Relaxed structures from a DFT study of Mo(cyclo[CCHCHCHCHCH])(C6H6) adsorbed on Mo(111)

They can include metastable forms and reference structures, such as a clean host or a free molecule. Learned potentials proposed many of the starting structures, and made any amorphous part.

A slab (C12H11Mo109), relaxed in rev-vdW-DF2 with the first 54 atoms held:
132
Lattice="13.3588 0 0 -6.6794 11.5691 0 0 0 27.5" pbc="T T F"
Mo 0 2.571 6
Mo 4.453 2.571 6
Mo 8.906 2.571 6
Mo -2.226 6.427 6
Mo 2.227 6.427 6
Mo 6.679 6.427 6
Mo -4.453 10.284 6
Mo 0 10.284 6
Mo 4.453 10.284 6
Mo 2.227 1.286 6.909
Mo 6.679 1.286 6.909
Mo 11.132 1.286 6.909
Mo 0 5.142 6.909
Mo 4.453 5.142 6.909
Mo 8.906 5.142 6.909
Mo -2.226 8.998 6.909
Mo 2.226 8.998 6.909
Mo 6.679 8.998 6.909
Mo 0 0 7.818
Mo 4.453 0 7.818
Mo 8.906 0 7.818
Mo -2.227 3.856 7.818
Mo 2.226 3.856 7.818
Mo 6.679 3.856 7.818
Mo -4.453 7.713 7.818
Mo 0 7.713 7.818
Mo 4.453 7.713 7.818
Mo 0 2.571 8.727
Mo 4.453 2.571 8.727
Mo 8.906 2.571 8.727
Mo -2.226 6.427 8.727
Mo 2.227 6.427 8.727
Mo 6.679 6.427 8.727
Mo -4.453 10.284 8.727
Mo 0 10.284 8.727
Mo 4.453 10.284 8.727
Mo 2.227 1.286 9.636
Mo 6.679 1.286 9.636
Mo 11.132 1.286 9.636
Mo 0 5.142 9.636
Mo 4.453 5.142 9.636
Mo 8.906 5.142 9.636
Mo -2.226 8.998 9.636
Mo 2.226 8.998 9.636
Mo 6.679 8.998 9.636
Mo 0 0 10.545
Mo 4.453 0 10.545
Mo 8.906 0 10.545
Mo -2.227 3.856 10.545
Mo 2.226 3.856 10.545
Mo 6.679 3.856 10.545
Mo -4.453 7.713 10.545
Mo 0 7.713 10.545
Mo 4.453 7.713 10.545
Mo -0.001 2.581 11.449
Mo 4.451 2.583 11.475
Mo 8.899 2.575 11.467
Mo -2.224 6.421 11.46
Mo 2.238 6.426 11.47
Mo 6.67 6.422 11.461
Mo -4.457 10.283 11.461
Mo 0.005 10.285 11.474
Mo 4.452 10.274 11.473
Mo 2.223 1.286 12.383
Mo 6.676 1.28 12.405
Mo 11.127 1.277 12.387
Mo 0.004 5.14 12.377
Mo 4.464 5.149 12.394
Mo 8.912 5.133 12.38
Mo -2.216 9.006 12.38
Mo 2.228 8.996 12.393
Mo 6.677 9.006 12.369
Mo 13.355 0.002 13.245
Mo 4.445 0.013 13.287
Mo 8.914 0.014 13.302
Mo 2.245 3.868 13.305
Mo 6.664 3.871 13.328
Mo 11.116 3.852 13.292
Mo 0.005 7.697 13.292
Mo 4.478 7.691 13.313
Mo 8.902 7.709 13.252
Mo 6.717 6.448 14.147
Mo -0.027 2.55 14.21
Mo 4.459 2.574 14.235
Mo -2.237 6.43 14.242
Mo 2.24 6.436 14.224
Mo -4.463 10.272 14.184
Mo 8.882 2.575 14.263
Mo -0.002 10.278 14.285
Mo 4.461 10.257 14.252
Mo 2.199 1.296 15.02
Mo 6.652 1.279 15.042
Mo 11.151 1.266 15.019
Mo 0 5.124 15.008
Mo -2.2 9.017 14.995
Mo 2.228 8.988 15.019
Mo 8.917 5.146 15.063
Mo 6.713 9.075 15.121
Mo 4.439 5.11 15.217
Mo 8.916 0.008 15.737
Mo 11.131 3.848 15.749
Mo 0.007 7.695 15.735
Mo 0.039 0.045 15.847
Mo 2.073 3.793 15.796
Mo -4.361 7.725 15.821
Mo -2.268 11.545 15.755
Mo 6.722 3.855 15.889
Mo 4.449 7.696 15.903
Mo 6.765 6.612 16.738
C 3.688 4.81 17.313
C 7.525 8.535 17.442
H 4.87 3.01 17.546
C 4.952 4.102 17.474
C 6.691 9.761 17.492
C 3.673 6.242 17.603
H 2.782 4.245 17.7
H 2.687 6.707 17.703
H 5.627 9.616 17.708
C -4.444 8.729 17.844
C -6.114 11.031 17.94
C 6.086 4.75 18.141
C -3.889 10.025 18.099
C -4.699 11.156 18.126
C 4.803 6.864 18.258
H -3.896 7.868 18.264
H -2.85 10.093 18.437
H -0.094 0.17 18.463
H 2.385 0.542 18.47
H 6.832 4.103 18.617
C 5.931 6.076 18.686
H 4.638 7.82 18.765
H 6.557 6.416 19.512

A slab (C12H11Mo109), relaxed in rev-vdW-DF2 with the first 54 atoms held:
132
Lattice="13.3588 0 0 -6.6794 11.5691 0 0 0 27.5" pbc="T T F"
Mo 0 2.571 6
Mo 4.453 2.571 6
Mo 8.906 2.571 6
Mo -2.226 6.427 6
Mo 2.227 6.427 6
Mo 6.679 6.427 6
Mo -4.453 10.284 6
Mo 0 10.284 6
Mo 4.453 10.284 6
Mo 2.227 1.286 6.909
Mo 6.679 1.286 6.909
Mo 11.132 1.286 6.909
Mo 0 5.142 6.909
Mo 4.453 5.142 6.909
Mo 8.906 5.142 6.909
Mo -2.226 8.998 6.909
Mo 2.226 8.998 6.909
Mo 6.679 8.998 6.909
Mo 0 0 7.818
Mo 4.453 0 7.818
Mo 8.906 0 7.818
Mo -2.227 3.856 7.818
Mo 2.226 3.856 7.818
Mo 6.679 3.856 7.818
Mo -4.453 7.713 7.818
Mo 0 7.713 7.818
Mo 4.453 7.713 7.818
Mo 0 2.571 8.727
Mo 4.453 2.571 8.727
Mo 8.906 2.571 8.727
Mo -2.226 6.427 8.727
Mo 2.227 6.427 8.727
Mo 6.679 6.427 8.727
Mo -4.453 10.284 8.727
Mo 0 10.284 8.727
Mo 4.453 10.284 8.727
Mo 2.227 1.286 9.636
Mo 6.679 1.286 9.636
Mo 11.132 1.286 9.636
Mo 0 5.142 9.636
Mo 4.453 5.142 9.636
Mo 8.906 5.142 9.636
Mo -2.226 8.998 9.636
Mo 2.226 8.998 9.636
Mo 6.679 8.998 9.636
Mo 0 0 10.545
Mo 4.453 0 10.545
Mo 8.906 0 10.545
Mo -2.227 3.856 10.545
Mo 2.226 3.856 10.545
Mo 6.679 3.856 10.545
Mo -4.453 7.713 10.545
Mo 0 7.713 10.545
Mo 4.453 7.713 10.545
Mo 2.227 6.429 11.449
Mo 0.01 2.566 11.47
Mo 4.442 2.566 11.472
Mo 8.902 2.567 11.472
Mo -2.226 6.431 11.465
Mo 6.679 6.431 11.47
Mo -4.46 10.296 11.466
Mo -0.012 10.284 11.471
Mo 4.465 10.282 11.471
Mo 2.228 1.277 12.396
Mo 6.679 1.284 12.395
Mo 11.134 1.286 12.384
Mo 0.004 5.146 12.375
Mo 4.448 5.138 12.38
Mo 8.916 5.121 12.388
Mo -2.221 8.995 12.383
Mo 2.227 9.008 12.394
Mo 6.682 9.004 12.389
Mo 0.027 0.002 13.321
Mo 4.421 0.001 13.324
Mo 2.235 3.847 13.305
Mo -2.214 3.86 13.283
Mo 6.663 3.856 13.284
Mo -0.009 7.726 13.295
Mo 4.462 7.718 13.275
Mo 8.901 7.712 13.275
Mo 2.226 11.554 13.296
Mo -4.449 10.246 14.147
Mo 0.011 2.574 14.222
Mo 4.447 2.563 14.227
Mo -2.256 6.448 14.235
Mo 6.701 6.446 14.171
Mo 2.221 6.467 14.208
Mo 8.887 2.551 14.268
Mo -0.029 10.298 14.259
Mo 4.471 10.298 14.257
Mo 6.657 1.278 15.027
Mo 11.136 1.298 15.011
Mo 8.928 5.093 15.024
Mo 0.012 5.154 15.003
Mo 2.223 9.016 15.018
Mo 4.44 5.163 15.051
Mo -2.231 8.965 15.075
Mo 6.65 8.989 15.12
Mo 2.222 1.326 15.232
Mo -2.196 3.831 15.728
Mo 6.686 3.851 15.748
Mo 2.24 11.556 15.742
Mo 2.219 4.059 15.804
Mo 0.011 7.701 15.752
Mo 4.538 7.665 15.78
Mo 13.341 0.021 15.89
Mo -2.224 11.537 15.907
Mo -4.458 7.723 15.98
C 7.449 5.735 16.646
Mo -4.467 10.184 16.71
C 6.053 6.245 16.99
C 2.232 2.168 17.299
C 6.053 7.705 17.362
C 3.473 1.431 17.497
C 0.977 1.463 17.522
H 4.381 2.04 17.565
H 0.085 2.094 17.6
C 8.501 6.084 17.601
H 2.245 3.236 17.694
C 7.4 8.258 17.73
H 5.58 5.623 17.773
H 9.263 5.365 17.917
H 5.284 7.989 18.118
C 3.456 0.136 18.172
C 0.969 0.171 18.19
C 8.44 7.368 18.194
H 7.331 9.207 18.28
C -4.469 11.169 18.661
H -2.309 11.378 18.678
H 6.728 11.445 18.707
H -4.204 7.688 18.956
H -4.465 10.481 19.51

A slab (C12H11Mo109), relaxed in rev-vdW-DF2 with the first 54 atoms held:
132
Lattice="13.3588 0 0 -6.6794 11.5691 0 0 0 27.5" pbc="T T F"
Mo 0 2.571 6
Mo 4.453 2.571 6
Mo 8.906 2.571 6
Mo -2.226 6.427 6
Mo 2.227 6.427 6
Mo 6.679 6.427 6
Mo -4.453 10.284 6
Mo 0 10.284 6
Mo 4.453 10.284 6
Mo 2.227 1.286 6.909
Mo 6.679 1.286 6.909
Mo 11.132 1.286 6.909
Mo 0 5.142 6.909
Mo 4.453 5.142 6.909
Mo 8.906 5.142 6.909
Mo -2.226 8.998 6.909
Mo 2.226 8.998 6.909
Mo 6.679 8.998 6.909
Mo 0 0 7.818
Mo 4.453 0 7.818
Mo 8.906 0 7.818
Mo -2.227 3.856 7.818
Mo 2.226 3.856 7.818
Mo 6.679 3.856 7.818
Mo -4.453 7.713 7.818
Mo 0 7.713 7.818
Mo 4.453 7.713 7.818
Mo 0 2.571 8.727
Mo 4.453 2.571 8.727
Mo 8.906 2.571 8.727
Mo -2.226 6.427 8.727
Mo 2.227 6.427 8.727
Mo 6.679 6.427 8.727
Mo -4.453 10.284 8.727
Mo 0 10.284 8.727
Mo 4.453 10.284 8.727
Mo 2.227 1.286 9.636
Mo 6.679 1.286 9.636
Mo 11.132 1.286 9.636
Mo 0 5.142 9.636
Mo 4.453 5.142 9.636
Mo 8.906 5.142 9.636
Mo -2.226 8.998 9.636
Mo 2.226 8.998 9.636
Mo 6.679 8.998 9.636
Mo 0 0 10.545
Mo 4.453 0 10.545
Mo 8.906 0 10.545
Mo -2.227 3.856 10.545
Mo 2.226 3.856 10.545
Mo 6.679 3.856 10.545
Mo -4.453 7.713 10.545
Mo 0 7.713 10.545
Mo 4.453 7.713 10.545
Mo -0.004 2.568 11.452
Mo 4.449 2.571 11.46
Mo 8.91 2.564 11.478
Mo -2.222 6.424 11.47
Mo 2.22 6.433 11.464
Mo 6.679 6.43 11.473
Mo -4.462 10.286 11.466
Mo 0.01 10.278 11.457
Mo 4.457 10.298 11.476
Mo 2.232 1.282 12.353
Mo 6.681 1.276 12.394
Mo 11.142 1.292 12.381
Mo 4.462 5.146 12.385
Mo 8.902 5.14 12.396
Mo 0.002 5.153 12.388
Mo -2.225 8.991 12.386
Mo 2.231 9.003 12.392
Mo 6.677 8.994 12.39
Mo -0.001 0.03 13.313
Mo 8.927 0.012 13.307
Mo 6.681 3.838 13.286
Mo 11.132 3.84 13.304
Mo 2.226 3.85 13.268
Mo -4.437 7.708 13.296
Mo -0.003 7.701 13.297
Mo 4.442 7.723 13.294
Mo -2.236 11.566 13.254
Mo 0.001 2.609 14.13
Mo 4.457 2.55 14.191
Mo 8.923 2.579 14.226
Mo -4.452 10.28 14.207
Mo -0.029 10.286 14.24
Mo -2.221 6.369 14.277
Mo 2.242 6.397 14.266
Mo 6.668 6.43 14.288
Mo 4.488 10.306 14.267
Mo 6.666 1.242 15.035
Mo 4.472 5.137 15.008
Mo 8.889 5.134 15.021
Mo -2.229 9.014 15.018
Mo 2.222 9.011 15.011
Mo 6.689 9.001 15.027
Mo 2.265 1.29 15.085
Mo 0.027 5.155 15.071
Mo 11.114 1.314 15.194
Mo 6.654 3.853 15.729
Mo -4.438 7.713 15.733
Mo 4.441 7.73 15.738
Mo -0.002 7.717 15.751
Mo -6.607 11.518 15.841
Mo 2.186 11.494 15.781
Mo 2.295 3.866 15.861
Mo -2.243 11.548 15.864
Mo 11.078 3.915 15.976
Mo 0.049 2.597 16.675
C 10.466 0.997 17.347
C 2.517 0.691 17.402
C 2.027 2.088 17.407
H 8.746 2.349 17.466
H -4.926 11.459 17.528
C 9.832 2.292 17.572
H 9.866 0.112 17.705
C 11.897 0.893 17.75
C 2.974 3.074 17.917
C 3.809 0.341 17.974
H 5.556 11.427 17.96
C 10.515 3.399 18.095
C 4.73 1.395 18.267
C 4.304 2.723 18.261
H 2.591 4.027 18.322
C -1.434 3.262 18.436
H 9.949 4.279 18.414
H -2.723 10.918 18.419
C -0.874 1.935 18.556
H 4.973 3.502 18.638
H 5.714 1.144 18.667
H -0.987 4.067 19.023
H -0.117 1.698 19.305

A slab (C12H11Mo109), relaxed in rev-vdW-DF2 with the first 54 atoms held:
132
Lattice="13.3588 0 0 -6.6794 11.5691 0 0 0 27.5" pbc="T T F"
Mo 0 2.571 6
Mo 4.453 2.571 6
Mo 8.906 2.571 6
Mo -2.226 6.427 6
Mo 2.227 6.427 6
Mo 6.679 6.427 6
Mo -4.453 10.284 6
Mo 0 10.284 6
Mo 4.453 10.284 6
Mo 2.227 1.286 6.909
Mo 6.679 1.286 6.909
Mo 11.132 1.286 6.909
Mo 0 5.142 6.909
Mo 4.453 5.142 6.909
Mo 8.906 5.142 6.909
Mo -2.226 8.998 6.909
Mo 2.226 8.998 6.909
Mo 6.679 8.998 6.909
Mo 0 0 7.818
Mo 4.453 0 7.818
Mo 8.906 0 7.818
Mo -2.227 3.856 7.818
Mo 2.226 3.856 7.818
Mo 6.679 3.856 7.818
Mo -4.453 7.713 7.818
Mo 0 7.713 7.818
Mo 4.453 7.713 7.818
Mo 0 2.571 8.727
Mo 4.453 2.571 8.727
Mo 8.906 2.571 8.727
Mo -2.226 6.427 8.727
Mo 2.227 6.427 8.727
Mo 6.679 6.427 8.727
Mo -4.453 10.284 8.727
Mo 0 10.284 8.727
Mo 4.453 10.284 8.727
Mo 2.227 1.286 9.636
Mo 6.679 1.286 9.636
Mo 11.132 1.286 9.636
Mo 0 5.142 9.636
Mo 4.453 5.142 9.636
Mo 8.906 5.142 9.636
Mo -2.226 8.998 9.636
Mo 2.226 8.998 9.636
Mo 6.679 8.998 9.636
Mo 0 0 10.545
Mo 4.453 0 10.545
Mo 8.906 0 10.545
Mo -2.227 3.856 10.545
Mo 2.226 3.856 10.545
Mo 6.679 3.856 10.545
Mo -4.453 7.713 10.545
Mo 0 7.713 10.545
Mo 4.453 7.713 10.545
Mo -0.003 2.561 11.47
Mo 4.456 2.567 11.457
Mo 8.906 2.567 11.456
Mo -2.225 6.426 11.466
Mo 2.224 6.428 11.475
Mo 6.683 6.434 11.46
Mo -4.462 10.282 11.457
Mo 0.004 10.281 11.473
Mo 4.449 10.291 11.466
Mo 2.231 1.284 12.389
Mo 6.685 1.272 12.376
Mo 11.126 1.288 12.37
Mo 0.016 5.139 12.412
Mo 4.447 5.145 12.391
Mo 8.925 5.15 12.374
Mo -2.218 8.995 12.392
Mo 2.225 8.994 12.392
Mo 6.676 9.004 12.378
Mo 6.695 3.856 13.233
Mo 8.892 0.021 13.296
Mo 13.332 0.024 13.322
Mo -2.213 3.841 13.29
Mo 2.225 3.84 13.295
Mo -4.444 7.709 13.292
Mo -0.006 7.699 13.311
Mo 4.457 7.716 13.299
Mo -2.226 11.564 13.252
Mo 8.889 2.588 14.148
Mo 0.004 2.59 14.23
Mo 4.484 2.568 14.161
Mo -2.205 6.394 14.249
Mo 6.691 6.432 14.23
Mo -4.45 10.278 14.224
Mo 4.431 10.292 14.217
Mo 2.237 6.408 14.278
Mo 0.022 10.295 14.255
Mo 2.229 1.276 15.046
Mo 4.425 5.149 15.03
Mo 8.942 5.163 15.039
Mo -2.223 8.995 15.012
Mo 2.235 9.002 15.033
Mo 6.682 9.009 15.005
Mo 6.607 1.278 15.144
Mo 0.018 5.108 15.065
Mo 11.095 1.304 15.184
Mo -4.458 7.726 15.747
Mo -0.002 7.708 15.743
Mo 4.473 7.751 15.743
Mo 2.354 3.771 15.819
Mo 6.702 3.978 15.761
Mo -6.62 11.504 15.778
Mo -2.279 11.554 15.791
Mo 8.965 0.014 15.884
Mo 11.101 3.788 15.892
Mo 8.571 2.585 16.856
C 10.74 0.602 17.449
C 6.406 2.437 17.377
C 5.673 1.152 17.456
C 11.476 1.897 17.453
C 5.579 3.634 17.618
C 4.231 1.12 17.715
H -0.818 1.83 17.727
C 4.125 3.588 17.748
H 4.68 11.292 17.693
C 3.464 2.349 17.784
H 6.245 0.31 17.867
C 10.729 3.067 17.994
C 9.378 0.605 18.074
H 6.068 4.483 18.123
H 2.457 2.288 18.212
H -2.033 3.991 18.184
H 3.632 4.462 18.19
H 3.849 0.287 18.326
H 2.263 11.181 18.301
C 9.616 2.902 18.902
C 8.957 1.665 18.953
H 9.315 3.734 19.54
H 8.121 1.502 19.633
